Relaxed structures from a DFT study of a free-standing (010) film of 3 cation layers cut from polar orthorhombic (Pca21) ZrO2; polar axis c, bare

They can include metastable forms, forms that only their symmetry keeps from distorting, and reference structures, such as a clean host or a free molecule. Many lattices were held, and may come from another functional. Learned potentials proposed many of the starting structures, and made any amorphous part.

A film (12 O and 6 Zr atoms), relaxed in r2SCAN+rVV10:
18
Lattice="5.0847 0 0 0 5.2732 0 0 0 21.2" pbc="T T F"
O 2.04 1.854 6.998
O 4.548 0.826 7.133
Zr 1.182 0.414 8.048
Zr 3.663 2.358 8.049
O 2.448 4.115 8.852
O 5.015 3.853 8.969
O 2.519 1.388 9.428
O 0.004 1.353 9.542
Zr 3.785 5.075 10.22
Zr 1.138 2.88 10.518
O 2.908 3.533 11.368
O 0.385 4.55 11.494
O 3.091 0.934 11.798
O 0.532 2.005 12.346
Zr 1.821 0.119 13.025
Zr 3.719 2.555 13.031
O 3.118 4.203 13.913
O 2.523 1.524 14.202

A film (12 O and 6 Zr atoms), relaxed in r2SCAN+rVV10:
18
Lattice="5.0847 0 0 0 5.2732 0 0 0 21.1" pbc="T T F"
O 4.587 0.79 7.035
O 2.036 1.781 7.017
Zr 1.159 0.324 8.039
Zr 3.701 2.27 7.999
O 5.008 3.816 8.799
O 2.466 4.03 8.898
O 2.535 1.307 9.445
O 5.065 1.33 9.458
Zr 1.21 2.881 10.28
Zr 3.775 5.054 10.31
O 0.592 4.582 11.171
O 3.02 3.319 11.37
O 3.099 0.569 12.009
O 0.448 1.877 12.114
Zr 1.34 0.332 13
Zr 3.863 2.655 13.047
O 5.011 4.237 13.723
O 2.404 1.79 14.083

A film (12 O and 6 Zr atoms), relaxed in r2SCAN+rVV10:
18
Lattice="5.0847 0 0 0 5.2732 0 0 0 21.2" pbc="T T F"
O 0.353 1.794 7.014
O 2.881 0.88 7.053
Zr 3.838 2.312 8.04
Zr 1.257 0.351 8.058
O 0.023 3.975 8.879
O 2.578 4.016 8.979
O 4.952 1.303 9.431
O 2.425 1.348 9.517
Zr 1.25 2.919 10.258
Zr 3.685 5.123 10.518
O 2.872 3.454 11.531
O 0.281 4.381 11.461
O 0.532 1.724 11.779
O 3.052 0.731 12.315
Zr 4.384 2.616 13
Zr 1.177 0.145 13.059
O 0.605 3.76 13.949
O 5.044 1.184 14.186

A film (12 O and 6 Zr atoms), relaxed in r2SCAN+rVV10:
18
Lattice="5.0847 0 0 0 5.2732 0 0 0 21.1" pbc="T T F"
O 2.907 0.986 6.985
O 0.373 1.882 6.999
Zr 1.305 0.411 7.984
Zr 3.849 2.375 8.031
O 2.578 4.031 8.751
O 0.042 4.031 8.941
O 5.021 1.351 9.428
O 2.462 1.333 9.46
Zr 1.266 2.893 10.313
Zr 3.786 5.075 10.288
O 3.147 3.356 11.147
O 0.44 4.558 11.477
O 0.59 2.001 11.953
O 3.033 0.809 12.125
Zr 3.929 2.38 12.983
Zr 1.337 0.08 13.064
O 2.494 3.728 13.692
O 4.981 0.979 14.115

A film (12 O and 6 Zr atoms), relaxed in r2SCAN+rVV10:
18
Lattice="5.0847 0 0 0 5.2732 0 0 0 21.2" pbc="T T F"
O 2.372 0.549 6.995
O 4.915 3.186 6.995
Zr 3.593 1.834 7.865
Zr 1.05 4.47 7.865
O 5.04 0.696 8.705
O 2.498 3.333 8.705
O 2.726 1.001 9.739
O 0.183 3.638 9.739
Zr 1.652 2.481 10.601
Zr 4.194 5.117 10.601
O 0.185 1.322 11.463
O 2.727 3.959 11.463
O 2.5 1.627 12.495
O 5.042 4.264 12.495
Zr 1.054 0.489 13.336
Zr 3.596 3.125 13.336
O 4.919 1.775 14.205
O 2.377 4.411 14.205
